Relaxed structures from a DFT study of In on Cu's site at the 1/2⟨110⟩ edge dislocation in Cu (Fm-3m)

They can include metastable forms and reference structures, such as a clean host or a free molecule. Learned potentials proposed many of the starting structures, and made any amorphous part.

The defect in the dipole's cell (Cu743In), relaxed in PBEsol with the first 502 atoms held:
744
Lattice="39.2928 0 0 0.0652 24.6673 2.1821 0 0 8.7284" pbc="T T T"
Cu 5.089 1.185 0.643
Cu 7.713 1.241 0.63
Cu 12.999 1.242 0.629
Cu 15.63 1.194 0.639
Cu 10.354 1.254 0.627
Cu 18.799 7.198 0.646
Cu 33.928 0.782 0.716
Cu 36.534 0.855 0.705
Cu 39.145 0.963 0.687
Cu 2.47 1.083 0.664
Cu 4.413 7.314 0.707
Cu 16.393 7.328 0.745
Cu 6.801 7.376 0.841
Cu 14.007 7.36 0.882
Cu 9.194 7.347 0.952
Cu 11.606 7.337 0.968
Cu 11.69 3.262 1.247
Cu 1.09 3.043 1.344
Cu 3.714 3.163 1.313
Cu 6.355 3.248 1.277
Cu 14.358 3.248 1.267
Cu 17.007 3.177 1.303
Cu 9.016 3.266 1.251
Cu 25.071 9.005 1.345
Cu 27.552 8.967 1.328
Cu 30.038 8.955 1.322
Cu 32.524 8.962 1.328
Cu 35.009 8.998 1.342
Cu 32.599 2.797 1.386
Cu 35.184 2.846 1.381
Cu 37.776 2.931 1.367
Cu 22.6 9.085 1.366
Cu 37.483 9.075 1.36
Cu 0.648 9.191 1.385
Cu 20.147 9.207 1.397
Cu 3.089 9.328 1.43
Cu 17.708 9.346 1.448
Cu 34.923 15.206 1.37
Cu 37.361 15.303 1.44
Cu 5.526 9.432 1.498
Cu 15.269 9.433 1.52
Cu 0.508 15.44 1.487
Cu 2.964 15.559 1.514
Cu 5.437 15.64 1.531
Cu 7.921 15.679 1.546
Cu 12.893 15.679 1.548
Cu 10.399 9.442 1.607
Cu 12.832 9.444 1.587
Cu 7.966 9.455 1.571
Cu 10.407 15.689 1.554
Cu 10.356 5.27 1.825
Cu 13.034 5.269 1.841
Cu 4.961 5.233 1.935
Cu 15.742 5.24 1.909
Cu 7.671 5.276 1.856
Cu 21.044 5.02 2.031
Cu 38.989 5.01 2.039
Cu 2.3 5.124 2.001
Cu 18.425 5.138 1.986
Cu 28.745 4.833 2.072
Cu 31.298 4.831 2.073
Cu 23.625 4.925 2.056
Cu 26.189 4.862 2.068
Cu 33.853 4.858 2.071
Cu 36.414 4.918 2.061
Cu 31.277 11.031 2.054
Cu 33.744 11.046 2.075
Cu 36.209 11.102 2.103
Cu 38.665 11.208 2.132
Cu 1.818 11.341 2.164
Cu 4.266 11.46 2.203
Cu 6.72 11.522 2.248
Cu 16.533 11.468 2.212
Cu 36.041 17.319 2.158
Cu 38.456 17.451 2.243
Cu 35.344 23.451 2.234
Cu 37.963 23.549 2.213
Cu 1.288 23.669 2.191
Cu 3.9 23.779 2.171
Cu 6.506 23.856 2.16
Cu 9.114 23.892 2.158
Cu 11.727 23.894 2.159
Cu 14.338 23.862 2.16
Cu 9.175 11.532 2.286
Cu 11.625 11.528 2.291
Cu 14.078 11.518 2.26
Cu 1.626 17.575 2.27
Cu 4.123 17.67 2.273
Cu 6.636 17.729 2.274
Cu 14.188 17.732 2.275
Cu 9.154 17.755 2.276
Cu 11.671 17.755 2.277
Cu 3.779 1.138 2.835
Cu 6.399 1.22 2.817
Cu 14.316 1.224 2.814
Cu 9.031 1.251 2.81
Cu 11.678 1.251 2.809
Cu 24.998 6.94 2.784
Cu 27.512 6.899 2.781
Cu 30.03 6.886 2.78
Cu 32.547 6.896 2.782
Cu 35.064 6.934 2.784
Cu 22.495 7.017 2.787
Cu 37.572 7.008 2.784
Cu 0.765 7.115 2.794
Cu 20.02 7.13 2.805
Cu 3.209 7.248 2.841
Cu 34.956 13.138 2.828
Cu 35.231 0.814 2.894
Cu 37.838 0.906 2.879
Cu 1.16 1.023 2.858
Cu 17.591 7.269 2.869
Cu 37.408 13.226 2.871
Cu 0.561 13.357 2.907
Cu 3.01 13.484 2.937
Cu 5.608 7.36 2.953
Cu 15.2 7.36 2.996
Cu 5.47 13.57 2.965
Cu 7.936 13.607 2.993
Cu 10.403 13.612 3.007
Cu 12.869 13.604 2.997
Cu 15.334 13.572 2.97
Cu 0.148 19.567 3.039
Cu 2.738 19.674 3.008
Cu 5.306 19.753 2.991
Cu 7.864 19.8 2.985
Cu 10.417 19.815 2.985
Cu 12.971 19.803 2.987
Cu 12.81 7.347 3.118
Cu 7.995 7.365 3.088
Cu 36.807 19.45 3.092
Cu 10.399 7.336 3.155
Cu 7.683 3.263 3.444
Cu 10.353 3.264 3.428
Cu 13.026 3.259 3.437
Cu 39.077 2.984 3.539
Cu 2.4 3.104 3.512
Cu 18.324 3.12 3.504
Cu 5.032 3.214 3.477
Cu 15.685 3.222 3.467
Cu 23.833 9.04 3.537
Cu 26.311 8.982 3.518
Cu 28.795 8.958 3.506
Cu 31.281 8.956 3.506
Cu 33.767 8.975 3.517
Cu 36.248 9.031 3.533
Cu 31.308 2.786 3.568
Cu 33.891 2.817 3.567
Cu 36.479 2.884 3.558
Cu 21.371 9.142 3.562
Cu 38.715 9.129 3.553
Cu 1.87 9.259 3.587
Cu 18.926 9.278 3.602
Cu 4.307 9.389 3.643
Cu 36.143 15.245 3.589
Cu 38.58 15.371 3.648
Cu 14.05 9.445 3.74
Cu 16.489 9.4 3.664
Cu 6.747 9.452 3.719
Cu 1.733 15.503 3.684
Cu 4.199 15.605 3.705
Cu 6.678 15.664 3.721
Cu 9.164 15.687 3.733
Cu 11.65 15.686 3.735
Cu 14.135 15.665 3.723
Cu 38.032 21.527 3.731
Cu 1.356 21.648 3.703
Cu 3.956 21.751 3.683
Cu 6.545 21.821 3.673
Cu 14.296 21.827 3.674
Cu 9.128 21.856 3.671
Cu 11.711 21.858 3.672
Cu 9.183 9.448 3.778
Cu 11.615 9.441 3.786
Cu 35.399 21.422 3.766
Cu 9.018 5.274 4.016
Cu 11.693 5.269 4.009
Cu 17.093 5.196 4.133
Cu 6.315 5.265 4.074
Cu 14.385 5.262 4.051
Cu 24.909 4.889 4.246
Cu 35.132 4.884 4.25
Cu 22.338 4.968 4.228
Cu 37.699 4.961 4.234
Cu 0.993 5.065 4.204
Cu 19.741 5.077 4.194
Cu 3.622 5.183 4.154
Cu 32.511 11.035 4.245
Cu 27.468 4.844 4.253
Cu 30.021 4.828 4.255
Cu 32.575 4.841 4.255
Cu 34.978 11.068 4.271
Cu 37.438 11.149 4.3
Cu 0.595 11.273 4.329
Cu 34.846 17.277 4.274
Cu 5.203 23.822 4.347
Cu 15.642 23.831 4.346
Cu 7.809 23.879 4.34
Cu 10.42 23.897 4.341
Cu 13.033 23.882 4.341
Cu 3.041 11.406 4.365
Cu 17.758 11.419 4.373
Cu 5.492 11.499 4.407
Cu 15.305 11.501 4.418
Cu 37.243 17.382 4.391
Cu 0.389 17.517 4.444
Cu 34.033 23.419 4.424
Cu 36.653 23.495 4.406
Cu 39.272 23.609 4.384
Cu 2.595 23.727 4.363
Cu 7.948 11.531 4.452
Cu 10.4 11.53 4.475
Cu 12.851 11.526 4.461
Cu 2.872 17.626 4.455
Cu 5.379 17.704 4.455
Cu 7.895 17.745 4.457
Cu 12.93 17.747 4.459
Cu 10.413 17.758 4.459
Cu 2.47 1.083 5.029
Cu 5.089 1.185 5.007
Cu 7.713 1.241 4.994
Cu 12.999 1.242 4.993
Cu 15.63 1.194 5.003
Cu 10.354 1.254 4.991
Cu 26.254 6.915 4.964
Cu 28.771 6.889 4.962
Cu 31.288 6.888 4.963
Cu 33.806 6.911 4.966
Cu 23.744 6.974 4.967
Cu 36.32 6.966 4.966
Cu 21.253 7.069 4.975
Cu 38.819 7.058 4.969
Cu 1.993 7.179 4.992
Cu 18.799 7.198 5.011
Cu 33.728 13.119 4.987
Cu 36.183 13.174 5.033
Cu 33.928 0.782 5.08
Cu 36.534 0.855 5.07
Cu 39.145 0.963 5.051
Cu 4.413 7.314 5.071
Cu 16.393 7.328 5.109
Cu 38.631 13.289 5.072
Cu 1.784 13.423 5.105
Cu 4.239 13.533 5.133
Cu 6.801 7.376 5.206
Cu 14.007 7.36 5.246
Cu 6.703 13.594 5.162
Cu 9.17 13.612 5.185
Cu 11.636 13.61 5.187
Cu 14.101 13.593 5.167
Cu 38.132 19.508 5.243
Cu 1.447 19.623 5.204
Cu 4.023 19.717 5.18
Cu 6.586 19.781 5.169
Cu 9.141 19.811 5.166
Cu 11.694 19.812 5.167
Cu 14.249 19.785 5.171
Cu 9.194 7.347 5.316
Cu 11.606 7.337 5.332
Cu 35.464 19.403 5.313
Cu 6.355 3.248 5.641
Cu 14.358 3.248 5.632
Cu 9.016 3.266 5.615
Cu 11.69 3.262 5.612
Cu 35.184 2.846 5.746
Cu 37.776 2.931 5.731
Cu 1.09 3.043 5.708
Cu 3.714 3.163 5.677
Cu 17.007 3.177 5.668
Cu 25.071 9.005 5.709
Cu 27.552 8.967 5.693
Cu 30.038 8.955 5.686
Cu 32.524 8.962 5.692
Cu 35.009 8.998 5.707
Cu 22.6 9.085 5.73
Cu 37.483 9.075 5.724
Cu 34.923 15.206 5.734
Cu 32.599 2.797 5.75
Cu 0.648 9.191 5.75
Cu 20.147 9.207 5.761
Cu 3.089 9.328 5.794
Cu 17.708 9.346 5.812
Cu 37.361 15.303 5.804
Cu 5.526 9.432 5.862
Cu 15.269 9.433 5.884
Cu 7.966 9.455 5.936
Cu 0.508 15.44 5.851
Cu 2.964 15.559 5.878
Cu 5.437 15.64 5.896
Cu 7.921 15.679 5.91
Cu 10.407 15.689 5.918
Cu 12.893 15.679 5.912
Cu 36.717 21.469 5.93
Cu 39.343 21.589 5.898
Cu 2.658 21.703 5.874
Cu 5.251 21.791 5.859
Cu 7.837 21.843 5.854
Cu 13.003 21.847 5.855
Cu 10.42 21.861 5.854
Cu 10.399 9.442 5.971
Cu 12.832 9.444 5.951
Cu 7.671 5.276 6.22
Cu 10.356 5.27 6.189
Cu 13.034 5.268 6.205
Cu 18.425 5.138 6.35
Cu 4.961 5.233 6.299
Cu 15.742 5.24 6.273
Cu 28.745 4.833 6.436
Cu 31.298 4.831 6.437
Cu 23.625 4.925 6.421
Cu 26.189 4.862 6.432
Cu 33.853 4.858 6.435
Cu 36.414 4.918 6.425
Cu 21.044 5.02 6.395
Cu 38.989 5.01 6.403
Cu 2.3 5.124 6.365
Cu 31.277 11.031 6.418
Cu 33.744 11.046 6.439
Cu 36.209 11.102 6.468
Cu 38.665 11.208 6.496
Cu 1.818 11.341 6.528
Cu 36.041 17.319 6.522
Cu 3.9 23.779 6.536
Cu 6.506 23.856 6.524
Cu 9.114 23.892 6.523
Cu 11.727 23.894 6.523
Cu 14.338 23.862 6.525
Cu 4.266 11.46 6.567
Cu 6.72 11.522 6.612
Cu 9.175 11.532 6.65
Cu 14.078 11.518 6.624
Cu 16.533 11.468 6.577
Cu 38.456 17.451 6.607
Cu 1.626 17.575 6.634
Cu 4.123 17.67 6.637
Cu 6.636 17.729 6.638
Cu 14.188 17.732 6.639
Cu 9.154 17.755 6.641
Cu 11.671 17.755 6.642
Cu 35.344 23.451 6.598
Cu 37.963 23.549 6.577
Cu 1.288 23.669 6.555
Cu 11.625 11.528 6.655
Cu 24.998 6.94 7.148
Cu 27.512 6.899 7.145
Cu 30.03 6.886 7.144
Cu 32.547 6.896 7.146
Cu 35.064 6.934 7.148
Cu 37.572 7.008 7.148
Cu 37.838 0.906 7.243
Cu 1.16 1.023 7.222
Cu 3.779 1.138 7.199
Cu 6.399 1.22 7.181
Cu 14.316 1.224 7.178
Cu 9.031 1.251 7.173
Cu 11.678 1.251 7.173
Cu 22.495 7.017 7.151
Cu 0.765 7.115 7.157
Cu 20.02 7.13 7.168
Cu 3.209 7.248 7.204
Cu 17.591 7.269 7.233
Cu 34.956 13.138 7.192
Cu 37.408 13.226 7.235
Cu 35.231 0.814 7.258
Cu 5.608 7.36 7.316
Cu 0.561 13.357 7.271
Cu 3.01 13.484 7.302
Cu 5.47 13.57 7.33
Cu 15.334 13.572 7.334
Cu 7.864 19.8 7.349
Cu 10.417 19.815 7.349
Cu 15.2 7.36 7.36
Cu 7.936 13.607 7.357
Cu 10.403 13.612 7.371
Cu 12.869 13.604 7.362
Cu 0.148 19.567 7.403
Cu 2.738 19.674 7.372
Cu 5.306 19.753 7.355
Cu 12.971 19.803 7.351
Cu 10.399 7.336 7.519
Cu 12.809 7.347 7.482
Cu 7.995 7.365 7.452
Cu 36.807 19.45 7.456
Cu 5.032 3.214 7.841
Cu 15.685 3.222 7.83
Cu 7.683 3.263 7.808
Cu 10.353 3.264 7.792
Cu 13.026 3.259 7.801
Cu 31.308 2.786 7.932
Cu 33.891 2.817 7.931
Cu 36.479 2.884 7.921
Cu 39.077 2.984 7.902
Cu 2.4 3.104 7.875
Cu 18.324 3.12 7.868
Cu 23.833 9.04 7.901
Cu 26.311 8.982 7.882
Cu 28.795 8.958 7.869
Cu 31.281 8.956 7.869
Cu 33.767 8.975 7.881
Cu 36.248 9.031 7.896
Cu 21.371 9.142 7.926
Cu 38.715 9.129 7.917
Cu 1.87 9.259 7.951
Cu 18.926 9.278 7.965
Cu 4.307 9.389 8.007
Cu 16.489 9.4 8.028
Cu 36.143 15.245 7.954
Cu 38.58 15.371 8.013
Cu 1.733 15.503 8.049
Cu 3.956 21.751 8.048
Cu 6.545 21.821 8.037
Cu 14.296 21.827 8.038
Cu 9.128 21.856 8.036
Cu 11.711 21.858 8.036
Cu 9.183 9.448 8.142
Cu 14.05 9.445 8.104
Cu 6.747 9.452 8.083
Cu 4.199 15.605 8.07
Cu 6.678 15.664 8.086
Cu 9.164 15.687 8.098
Cu 11.65 15.686 8.099
Cu 14.135 15.665 8.088
Cu 35.399 21.422 8.13
Cu 38.032 21.527 8.095
Cu 1.356 21.648 8.067
Cu 11.615 9.441 8.15
Cu 6.315 5.265 8.438
Cu 9.018 5.274 8.38
Cu 11.693 5.269 8.373
Cu 14.385 5.262 8.414
Cu 3.622 5.183 8.518
Cu 17.093 5.196 8.497
Cu 27.468 4.844 8.616
Cu 30.021 4.828 8.618
Cu 32.575 4.841 8.619
Cu 24.909 4.889 8.609
Cu 35.132 4.884 8.613
Cu 22.338 4.968 8.592
Cu 37.699 4.961 8.597
Cu 0.993 5.065 8.568
Cu 19.741 5.077 8.558
Cu 32.511 11.035 8.608
Cu 34.978 11.068 8.635
Cu 34.846 17.277 8.638
Cu 37.438 11.149 8.663
Cu 0.595 11.273 8.693
Cu 3.041 11.406 8.729
Cu 17.758 11.419 8.737
Cu 39.272 23.609 8.749
Cu 2.595 23.727 8.727
Cu 5.203 23.822 8.711
Cu 15.642 23.831 8.711
Cu 7.809 23.879 8.705
Cu 10.42 23.897 8.706
Cu 13.033 23.882 8.706
Cu 5.492 11.499 8.771
Cu 7.948 11.531 8.816
Cu 10.4 11.53 8.839
Cu 12.851 11.526 8.825
Cu 15.305 11.501 8.782
Cu 37.243 17.382 8.756
Cu 0.389 17.517 8.809
Cu 2.872 17.626 8.82
Cu 5.379 17.704 8.82
Cu 7.895 17.745 8.822
Cu 12.93 17.747 8.823
Cu 10.413 17.758 8.824
Cu 34.033 23.419 8.789
Cu 36.653 23.495 8.771
Cu 26.254 6.915 9.328
Cu 28.771 6.889 9.326
Cu 31.288 6.888 9.327
Cu 33.806 6.911 9.329
Cu 23.744 6.974 9.331
Cu 36.32 6.966 9.33
Cu 21.253 7.069 9.338
Cu 38.819 7.058 9.332
Cu 1.993 7.179 9.356
Cu 33.728 13.119 9.352
Cu 36.183 13.174 9.398
Cu 38.631 13.289 9.437
Cu 1.784 13.423 9.47
Cu 4.239 13.533 9.498
Cu 6.703 13.594 9.527
Cu 9.17 13.612 9.549
Cu 14.101 13.593 9.532
Cu 4.023 19.717 9.545
Cu 6.586 19.781 9.534
Cu 9.141 19.811 9.531
Cu 11.694 19.812 9.532
Cu 14.249 19.785 9.536
Cu 11.636 13.61 9.552
Cu 38.132 19.508 9.608
Cu 1.447 19.623 9.568
Cu 35.464 19.403 9.677
Cu 2.658 21.703 10.239
Cu 5.251 21.791 10.224
Cu 7.837 21.843 10.218
Cu 13.003 21.847 10.22
Cu 10.42 21.861 10.219
Cu 36.717 21.469 10.295
Cu 39.343 21.589 10.263
Cu 26.098 0.796 0.706
Cu 28.72 0.768 0.718
Cu 31.327 0.757 0.719
Cu 23.487 0.87 0.694
Cu 20.865 0.985 0.683
Cu 18.248 1.1 0.66
Cu 19.636 3.061 1.338
Cu 27.433 2.804 1.382
Cu 30.019 2.789 1.386
Cu 22.25 2.943 1.361
Cu 24.846 2.855 1.375
Cu 25.179 15.18 1.367
Cu 22.73 15.277 1.434
Cu 20.296 15.447 1.481
Cu 15.373 15.643 1.531
Cu 17.844 15.567 1.509
Cu 28.845 17.307 1.911
Cu 31.259 17.293 1.924
Cu 26.436 17.28 2
Cu 33.654 17.266 2.025
Cu 28.811 11.035 2.053
Cu 23.882 11.103 2.109
Cu 26.347 11.05 2.077
Cu 21.427 11.214 2.138
Cu 18.982 11.356 2.171
Cu 24.022 17.227 2.179
Cu 21.63 17.456 2.239
Cu 32.726 23.404 2.249
Cu 24.806 23.47 2.217
Cu 22.158 23.587 2.211
Cu 19.55 23.69 2.189
Cu 16.943 23.793 2.171
Cu 19.179 17.585 2.264
Cu 16.692 17.676 2.27
Cu 27.472 23.442 2.25
Cu 30.098 23.404 2.253
Cu 16.938 1.153 2.832
Cu 25.143 13.135 2.831
Cu 27.596 13.122 2.781
Cu 30.048 13.113 2.763
Cu 32.501 13.11 2.784
Cu 24.793 0.819 2.879
Cu 27.399 0.764 2.889
Cu 30.022 0.755 2.901
Cu 32.63 0.765 2.902
Cu 22.183 0.914 2.868
Cu 19.559 1.041 2.854
Cu 22.688 13.22 2.874
Cu 20.243 13.367 2.906
Cu 17.793 13.493 2.938
Cu 20.655 19.582 3.037
Cu 18.082 19.686 3.008
Cu 15.523 19.761 2.992
Cu 23.254 19.443 3.152
Cu 28.795 19.38 3.241
Cu 31.435 19.368 3.225
Cu 34.117 19.374 3.17
Cu 26.172 19.389 3.28
Cu 20.948 2.996 3.531
Cu 26.396 15.201 3.507
Cu 28.835 15.202 3.453
Cu 31.267 15.193 3.458
Cu 33.703 15.188 3.514
Cu 26.139 2.821 3.561
Cu 28.723 2.787 3.565
Cu 23.55 2.892 3.55
Cu 23.955 15.219 3.603
Cu 21.52 15.373 3.644
Cu 19.075 15.513 3.678
Cu 16.611 15.61 3.702
Cu 24.748 21.412 3.737
Cu 22.074 21.547 3.732
Cu 19.468 21.667 3.704
Cu 16.878 21.763 3.685
Cu 27.467 21.411 3.813
Cu 30.11 21.391 3.819
Cu 32.758 21.381 3.801
Cu 27.644 17.298 4.12
Cu 30.056 17.303 4.088
Cu 32.46 17.277 4.147
Cu 27.579 11.041 4.244
Cu 30.045 11.029 4.231
Cu 25.114 11.072 4.275
Cu 22.653 11.154 4.306
Cu 20.204 11.287 4.335
Cu 25.245 17.283 4.254
Cu 22.844 17.368 4.398
Cu 20.414 17.526 4.439
Cu 17.94 17.635 4.45
Cu 26.119 23.42 4.398
Cu 28.779 23.411 4.437
Cu 31.414 23.4 4.436
Cu 23.493 23.499 4.381
Cu 20.859 23.628 4.383
Cu 18.246 23.745 4.363
Cu 15.441 17.708 4.455
Cu 28.826 13.111 4.948
Cu 20.875 0.974 5.042
Cu 18.25 1.098 5.024
Cu 26.371 13.125 4.985
Cu 31.275 13.11 4.951
Cu 23.914 13.169 5.04
Cu 26.097 0.789 5.069
Cu 28.705 0.751 5.074
Cu 31.323 0.753 5.083
Cu 23.489 0.866 5.057
Cu 21.464 13.295 5.072
Cu 19.018 13.436 5.104
Cu 16.564 13.539 5.135
Cu 21.955 19.515 5.244
Cu 19.367 19.637 5.201
Cu 16.802 19.728 5.18
Cu 24.68 19.406 5.321
Cu 27.471 19.374 5.418
Cu 30.109 19.373 5.418
Cu 32.77 19.365 5.386
Cu 30.054 15.198 5.631
Cu 27.433 2.802 5.745
Cu 30.015 2.783 5.748
Cu 22.251 2.942 5.724
Cu 24.846 2.854 5.738
Cu 19.639 3.057 5.701
Cu 25.179 15.204 5.733
Cu 27.625 15.19 5.65
Cu 32.485 15.187 5.663
Cu 22.735 15.296 5.807
Cu 20.299 15.449 5.845
Cu 15.373 15.642 5.895
Cu 17.844 15.566 5.873
Cu 26.086 21.39 5.93
Cu 23.416 21.475 5.896
Cu 20.777 21.605 5.897
Cu 18.174 21.718 5.876
Cu 15.586 21.8 5.861
Cu 28.773 21.391 5.999
Cu 31.432 21.382 5.996
Cu 34.081 21.393 5.968
Cu 26.454 17.261 6.347
Cu 28.852 17.302 6.273
Cu 31.262 17.293 6.289
Cu 26.347 11.049 6.439
Cu 28.813 11.03 6.416
Cu 33.655 17.266 6.389
Cu 23.882 11.103 6.473
Cu 21.426 11.215 6.501
Cu 18.981 11.356 6.534
Cu 24.057 17.313 6.503
Cu 16.943 23.792 6.536
Cu 21.64 17.455 6.605
Cu 19.181 17.584 6.628
Cu 16.693 17.676 6.634
Cu 27.432 23.401 6.596
Cu 30.09 23.397 6.618
Cu 32.726 23.404 6.614
Cu 24.807 23.463 6.569
Cu 22.184 23.559 6.562
Cu 19.556 23.685 6.554
Cu 27.604 13.107 7.142
Cu 30.051 13.112 7.127
Cu 32.501 13.111 7.149
Cu 24.793 0.829 7.247
Cu 22.179 0.924 7.234
Cu 19.562 1.038 7.216
Cu 16.94 1.152 7.195
Cu 25.143 13.131 7.192
Cu 22.684 13.219 7.237
Cu 30.015 0.75 7.26
Cu 27.406 0.774 7.256
Cu 32.627 0.764 7.264
Cu 20.24 13.366 7.269
Cu 17.792 13.493 7.302
Cu 23.259 19.456 7.397
Cu 20.656 19.578 7.398
Cu 18.083 19.685 7.37
Cu 15.524 19.76 7.356
Cu 26.105 19.37 7.486
Cu 34.118 19.374 7.534
Cu 28.782 19.375 7.599
Cu 31.433 19.367 7.588
Cu 28.84 15.2 7.817
Cu 31.269 15.194 7.824
Cu 26.141 2.826 7.926
Cu 28.726 2.792 7.929
Cu 23.55 2.895 7.915
Cu 20.945 2.999 7.897
Cu 23.952 15.216 7.947
Cu 26.414 15.164 7.862
Cu 33.704 15.188 7.879
Cu 21.515 15.369 8.008
Cu 19.073 15.513 8.042
Cu 16.879 21.762 8.048
Cu 16.611 15.61 8.066
Cu 22.095 21.543 8.081
Cu 24.75 21.469 8.068
Cu 19.474 21.663 8.066
Cu 27.421 21.386 8.152
Cu 30.099 21.384 8.179
Cu 32.757 21.38 8.165
Cu 27.646 17.298 8.484
Cu 30.056 17.305 8.452
Cu 32.46 17.277 8.512
Cu 27.58 11.037 8.608
Cu 30.044 11.031 8.597
Cu 25.114 11.068 8.638
Cu 25.266 17.183 8.581
Cu 22.652 11.151 8.669
Cu 20.202 11.284 8.698
Cu 22.85 17.364 8.743
Cu 20.868 23.624 8.74
Cu 18.249 23.742 8.725
Cu 20.415 17.524 8.801
Cu 17.94 17.634 8.814
Cu 15.441 17.708 8.818
Cu 26.126 23.438 8.776
Cu 28.76 23.398 8.788
Cu 31.408 23.396 8.798
Cu 23.49 23.518 8.756
Cu 26.373 13.114 9.349
Cu 28.823 13.117 9.314
Cu 31.274 13.111 9.316
Cu 23.913 13.161 9.399
Cu 21.461 13.287 9.435
Cu 19.017 13.435 9.468
Cu 16.564 13.539 9.5
Cu 16.801 19.727 9.544
Cu 21.927 19.52 9.597
Cu 19.361 19.636 9.565
In 24.718 19.41 9.714
Cu 32.771 19.365 9.75
Cu 27.502 19.385 9.781
Cu 30.113 19.374 9.781
Cu 27.616 15.202 10.018
Cu 30.05 15.201 9.996
Cu 32.484 15.187 10.028
Cu 18.171 21.718 10.238
Cu 15.585 21.8 10.225
Cu 34.081 21.393 10.332
Cu 23.355 21.541 10.304
Cu 20.766 21.612 10.26
Cu 28.787 21.403 10.36
Cu 31.433 21.383 10.358
Cu 26.173 21.47 10.361
